Relaxed structures: P-43m Cu3NbS4(100) on Pbcn Rh2O3(100)

2 cells of Cu3NbS4(100) on 2 of Rh2O3(100), with [011] along [011]; the film is strained by −1.2% and −5.0% in the plane and +1.3% along its normal. The learned potential PET-MAD placed the film on the substrate, for up to three pairs of terminations. DFT then relaxed up to 6 Å on each side of the interface, with the rest of the substrate held and the rest of the film rigid, and the same atoms of each slab alone.

The interface (24 Cu, 8 Nb, 84 O, 56 Rh and 32 S atoms), relaxed in r2SCAN+rVV10:
204
Lattice="5.1769 5.3801 0 -5.1769 5.3801 0 0 0 60.48" pbc="T T F"
O 0.542 2.039 7.178
O -0.544 4.729 7.173
O 0.542 7.42 7.178
O -0.544 10.109 7.173
Rh -1.221 2.888 7.51
Rh -3.96 5.578 7.51
Rh 1.217 5.578 7.51
Rh -1.221 8.268 7.51
O -2.861 4.039 8.178
O 2.316 4.039 8.178
O -2.322 6.727 8.176
O 2.855 6.727 8.176
Rh 1.309 2.517 8.998
Rh -1.314 5.207 8.995
Rh 3.863 5.207 8.995
Rh 1.309 7.897 8.998
O 0.551 0.578 9.353
O -0.56 3.267 9.353
O 0.551 5.958 9.353
O -0.56 8.647 9.353
O -3.135 3.305 10.779
O 2.042 3.305 10.779
O -2.046 5.995 10.778
O 3.131 5.995 10.778
Rh -1.304 2.517 11.108
Rh -3.875 5.207 11.107
Rh 1.302 5.207 11.107
Rh -1.304 7.897 11.108
O 0.26 1.342 11.878
O -0.26 4.032 11.88
O 0.26 6.722 11.878
O -0.26 9.412 11.88
Rh 1.295 2.854 12.652
Rh -1.295 5.544 12.652
Rh 3.881 5.544 12.652
Rh 1.295 8.234 12.652
O -3.137 4.77 12.975
O 2.039 4.77 12.975
O -2.039 7.46 12.975
O 3.137 7.46 12.975
O 0.549 2.079 14.404
O -0.549 4.77 14.404
O 0.549 7.46 14.404
O -0.549 10.15 14.404
Rh -1.293 2.854 14.727
Rh -3.884 5.544 14.727
Rh 1.293 5.544 14.727
Rh -1.293 8.234 14.727
O -2.85 4.035 15.5
O 2.327 4.035 15.5
O -2.327 6.725 15.5
O 2.85 6.725 15.5
Rh 1.293 2.526 16.273
Rh -1.293 5.216 16.273
Rh 3.884 5.216 16.273
Rh 1.293 7.907 16.273
O 0.549 0.611 16.597
O -0.549 3.301 16.597
O 0.549 5.991 16.597
O -0.549 8.681 16.597
O -3.137 3.301 18.025
O 2.039 3.301 18.025
O -2.039 5.991 18.025
O 3.137 5.991 18.025
Rh -1.295 2.526 18.349
Rh -3.881 5.217 18.349
Rh 1.295 5.216 18.349
Rh -1.295 7.907 18.349
O 0.262 1.345 19.122
O -0.262 4.035 19.122
O 0.262 6.725 19.122
O -0.262 9.415 19.122
Rh 1.295 2.854 19.895
Rh -1.295 5.544 19.895
Rh 3.881 5.544 19.895
Rh 1.295 8.234 19.895
O -3.137 4.77 20.219
O 2.039 4.77 20.219
O -2.039 7.46 20.219
O 3.137 7.46 20.219
O 0.549 2.079 21.647
O -0.549 4.77 21.647
O 0.549 7.46 21.647
O -0.549 10.15 21.647
Rh -1.293 2.854 21.97
Rh -3.884 5.544 21.97
Rh 1.293 5.544 21.97
Rh -1.293 8.234 21.97
O -2.85 4.035 22.744
O 2.327 4.035 22.744
O -2.327 6.725 22.744
O 2.85 6.725 22.744
Rh 1.293 2.526 23.517
Rh -1.293 5.216 23.517
Rh 3.884 5.216 23.517
Rh 1.293 7.907 23.517
O 0.549 0.611 23.84
O -0.549 3.301 23.84
O 0.549 5.991 23.84
O -0.549 8.681 23.84
O -3.137 3.301 25.269
O 2.039 3.301 25.269
O -2.039 5.991 25.269
O 3.137 5.991 25.269
Rh -1.295 2.526 25.592
Rh -3.881 5.217 25.592
Rh 1.295 5.216 25.592
Rh -1.295 7.907 25.592
O 0.262 1.348 26.363
O -0.264 4.039 26.363
O 0.262 6.728 26.363
O -0.263 9.419 26.362
Rh 1.295 2.86 27.134
Rh -1.299 5.547 27.137
Rh 3.879 5.55 27.132
Rh 1.297 8.239 27.134
O -3.132 4.766 27.476
O 2.046 4.768 27.464
O -2.048 7.462 27.465
O 3.127 7.458 27.467
O 0.558 2.105 28.87
O -0.558 4.788 28.871
O 4.611 4.799 28.871
O 0.565 7.494 28.869
Rh -1.309 2.856 29.239
Rh 1.306 5.546 29.235
Rh -1.302 8.246 29.205
Rh -3.877 5.541 29.252
O 2.316 4.028 30.048
O -2.314 6.717 30.047
O -2.855 4.024 30.075
O 2.859 6.717 30.059
Rh 1.21 2.498 30.783
Rh -1.217 5.161 30.788
Rh 3.932 5.195 30.788
Rh 1.256 7.845 30.8
O 0.545 0.634 31.07
O -0.571 3.301 31.054
O 0.581 5.982 31.06
O -0.553 8.682 31.054
Cu -1.633 7.541 32.175
S 1.508 2.941 33.045
S 1.546 8.247 33.048
S -1.464 5.373 33.087
S 3.703 5.391 33.055
Nb 0.034 1.451 34.111
Nb 0.06 6.835 34.189
Cu 0.023 9.514 34.217
Cu 0.037 4.146 34.318
Cu 2.627 6.82 34.42
Cu -2.546 6.876 34.459
S -1.199 2.768 35.619
S -3.899 5.49 35.58
S 1.316 5.463 35.649
S -1.17 8.181 35.663
Cu 0.054 1.433 36.955
Cu 0.069 6.807 36.976
S 1.353 2.778 38.359
S -1.232 5.468 38.36
S 3.944 5.468 38.36
S 1.353 8.158 38.359
Nb 0.062 1.43 39.728
Cu 0.056 4.12 39.737
Cu -2.527 6.812 39.721
Nb 0.062 6.81 39.728
Cu 2.65 6.812 39.721
Cu 0.056 9.5 39.737
S -1.243 2.763 41.097
S -3.816 5.471 41.097
S 1.361 5.471 41.097
S -1.243 8.143 41.097
Cu 0.061 1.43 42.486
Cu 0.061 6.81 42.486
S 1.353 2.778 43.876
S -1.232 5.468 43.877
S 3.944 5.468 43.877
S 1.353 8.158 43.876
Nb 0.062 1.43 45.245
Cu -2.527 6.812 45.238
Nb 0.062 6.81 45.245
Cu 2.65 6.812 45.238
Cu 0.056 4.12 45.254
Cu 0.056 9.5 45.254
S -1.243 2.763 46.614
S -3.816 5.471 46.614
S 1.361 5.471 46.614
S -1.243 8.143 46.614
Cu 0.056 1.425 47.963
Cu 0.057 6.806 48.031
S 1.349 2.778 49.322
S 3.944 5.457 49.328
S -1.233 5.486 49.432
S 1.35 8.125 49.43
Nb 0.064 1.424 50.673
Cu 0.109 4.116 50.726
Cu 2.651 6.737 50.723
Cu -2.528 6.886 50.718
Cu 0.01 9.492 50.725
Nb 0.062 6.803 50.857
S -1.263 2.779 52.074
S -3.794 5.446 52.078
S 1.395 5.417 52.099
S -1.273 8.185 52.099
Cu 0.049 1.412 53.22

The strained slab of P-43m Cu3NbS4(100) alone (24 Cu, 8 Nb and 32 S atoms), relaxed in r2SCAN+rVV10:
64
Lattice="5.1769 5.3801 0 -5.1769 5.3801 0 0 0 33.6" pbc="T T F"
S 1.363 2.798 6.622
S -1.257 5.465 6.643
S 3.942 5.487 6.609
S 1.376 8.191 6.636
Nb 0.06 6.83 7.902
Nb 0.061 1.451 7.96
Cu -0.01 4.142 8.016
Cu 2.652 4.155 7.951
Cu -2.527 6.767 8.013
Cu 2.648 6.893 8.004
Cu 0.131 9.519 8.004
S -1.23 2.78 9.376
S -3.829 5.497 9.375
S 1.341 5.514 9.376
S -1.221 8.15 9.372
Cu 0.059 1.449 10.736
Cu 0.058 6.834 10.758
S 1.351 2.797 12.127
S -1.234 5.487 12.128
S 3.943 5.487 12.128
S 1.351 8.177 12.127
Nb 0.061 1.449 13.496
Cu 0.054 4.138 13.504
Cu -2.528 6.831 13.489
Nb 0.061 6.829 13.496
Cu 2.649 6.831 13.489
Cu 0.054 9.519 13.504
S -1.245 2.782 14.865
S -3.818 5.49 14.865
S 1.359 5.49 14.865
S -1.245 8.162 14.865
Cu 0.059 1.449 16.254
Cu 0.059 6.829 16.254
S 1.351 2.797 17.644
S -1.234 5.487 17.645
S 3.943 5.487 17.645
S 1.351 8.177 17.644
Nb 0.061 1.449 19.013
Cu 0.054 4.138 19.021
Cu -2.528 6.831 19.006
Nb 0.061 6.829 19.013
Cu 2.649 6.831 19.006
Cu 0.054 9.519 19.021
S -1.245 2.782 20.382
S -3.818 5.49 20.382
S 1.359 5.49 20.382
S -1.245 8.162 20.382
Cu 0.055 1.444 21.73
Cu 0.056 6.825 21.798
S 1.347 2.796 23.09
S 3.942 5.476 23.096
S -1.235 5.505 23.2
S 1.348 8.144 23.198
Nb 0.062 1.442 24.441
Cu 0.108 4.135 24.493
Cu 2.65 6.755 24.49
Cu -2.529 6.904 24.485
Cu 0.008 9.511 24.492
Nb 0.061 6.822 24.625
S -1.264 2.798 25.842
S -3.796 5.464 25.845
S 1.394 5.436 25.867
S -1.274 8.204 25.867
Cu 0.048 1.431 26.988
